Relaxed structures: GaAs0.25P0.5Sb0.25/In0.5Ga0.5As0.125P0.8125Sb0.0625 on GaAs(001)

Each layer is strained to the substrate's lattice, and an alloy is one quasirandom cell.

Bulk In0.5Ga0.5As0.125P0.8125Sb0.0625, strained in its (001) plane (2 As, 8 Ga, 8 In, 13 P and 1 Sb atoms), relaxed in r2SCAN+rVV10:
32
Lattice="7.9917 0 0 0 7.9917 0 0 0 11.5864" pbc="T T T"
Ga 4.039 4.002 0.644
In 4.023 7.974 0.626
In 7.942 3.997 0.717
In 7.937 7.985 0.707
P 2.132 3.963 2.024
P 2.017 0.051 2.138
P 5.844 4.077 2.153
P 5.942 7.917 2.266
In 2.178 5.972 3.542
Ga 5.828 5.96 3.562
In 2.048 2.044 3.692
In 5.953 2.041 3.686
Sb 7.907 5.902 5.041
P 0.001 2.122 5.186
P 4.108 5.987 5.177
P 4.008 2.001 5.289
Ga 4.076 7.97 6.541
Ga 4.035 4.012 6.559
In 7.923 0.092 6.657
Ga 7.969 3.931 6.672
P 2.032 4.058 7.883
P 5.969 3.969 7.983
As 2.137 7.904 7.997
P 5.855 0.018 8.099
Ga 5.918 5.951 9.33
Ga 5.934 2.034 9.392
In 2.037 2.064 9.441
Ga 2.08 5.898 9.355
As 7.988 5.982 10.643
P 7.861 2.001 10.761
P 4.006 5.871 10.758
P 4.115 2.108 10.863

A superlattice of the two layers (8 As, 34 Ga, 14 In, 32 P and 8 Sb atoms), relaxed in r2SCAN:
96
Lattice="7.9917 0 0 0 7.9917 0 0 0 34.3426" pbc="T T T"
Ga 3.898 3.998 0.725
Ga 3.927 7.988 0.697
Ga 0.106 0.112 0.776
Ga 0.136 3.87 0.847
As 2.037 0.015 2.236
P 2.045 3.976 2.195
Sb 5.989 0.038 2.257
Sb 5.981 3.964 2.269
Ga 2.045 2.07 3.628
Ga 2.03 5.919 3.562
Ga 5.958 5.999 3.81
Ga 5.976 1.998 3.901
P 0.079 2.034 5.042
P 3.927 5.961 5.006
P 3.936 2.024 5.091
As 0.065 5.969 5.059
Ga 3.853 7.96 6.287
Ga 0.165 0.062 6.352
Ga 3.965 4.023 6.407
Ga 0.025 3.946 6.467
Sb 5.977 0.001 7.763
P 2.02 4.001 7.758
P 5.963 4.002 7.757
P 2.037 7.988 7.752
Ga 2.104 2.001 9.031
Ga 2.004 5.991 9.063
Ga 5.835 2.149 9.203
Ga 5.994 5.853 9.231
P 3.904 2.04 10.539
Sb 0.039 2.015 10.575
As 0.071 5.958 10.563
As 3.932 5.965 10.554
Ga 3.908 0.063 11.865
Ga 3.829 3.945 11.952
Ga 0.095 7.884 12.041
Ga 0.19 4.085 12.089
Sb 5.971 4.01 13.412
As 2.06 0.004 13.461
P 2.046 3.999 13.494
Sb 5.94 7.99 13.462
Ga 2.101 5.951 14.842
Ga 2.005 2.05 14.877
Ga 6.005 2.031 15.029
Ga 5.875 5.974 15.037
P 0.031 2.008 16.248
As 0.036 6 16.185
P 3.979 2.099 16.254
P 3.936 5.909 16.347
In 3.971 0.048 17.727
Ga 3.974 3.964 17.696
In 7.99 0.016 17.806
In 0.003 3.995 17.804
P 2.139 3.957 19.147
P 5.835 4.048 19.155
P 2.019 0.065 19.28
P 5.945 7.941 19.295
In 2.189 5.972 20.636
Ga 5.82 5.952 20.559
In 5.955 2.048 20.735
In 2.043 2.054 20.805
Sb 7.884 5.891 22.069
P 4.136 5.985 22.221
P 4.025 2.002 22.349
P 7.976 2.123 22.253
Ga 4.044 4.014 23.602
Ga 4.088 7.966 23.581
In 7.92 0.077 23.691
Ga 7.962 3.937 23.717
P 2.033 4.061 24.912
P 5.968 3.972 25.016
As 2.14 7.899 25.025
P 5.857 0.015 25.132
Ga 5.916 5.949 26.346
Ga 5.934 2.035 26.404
Ga 2.089 5.896 26.382
In 2.037 2.063 26.466
As 7.982 5.978 27.641
P 7.85 1.999 27.766
P 4.02 5.862 27.778
P 4.126 2.114 27.877
In 4.048 7.972 29.204
Ga 4.057 4 29.255
In 7.915 3.999 29.294
In 7.909 7.976 29.279
P 2.01 0.044 30.647
P 2.109 3.961 30.565
P 5.86 4.08 30.79
P 5.942 7.902 30.872
In 2.129 5.977 32.046
In 2.021 2.025 32.181
Ga 5.832 5.969 32.212
In 5.967 2.02 32.297
P 4.01 5.986 33.715
Sb 7.952 5.959 33.681
P 0.054 2.017 33.761
P 3.944 2.006 33.788
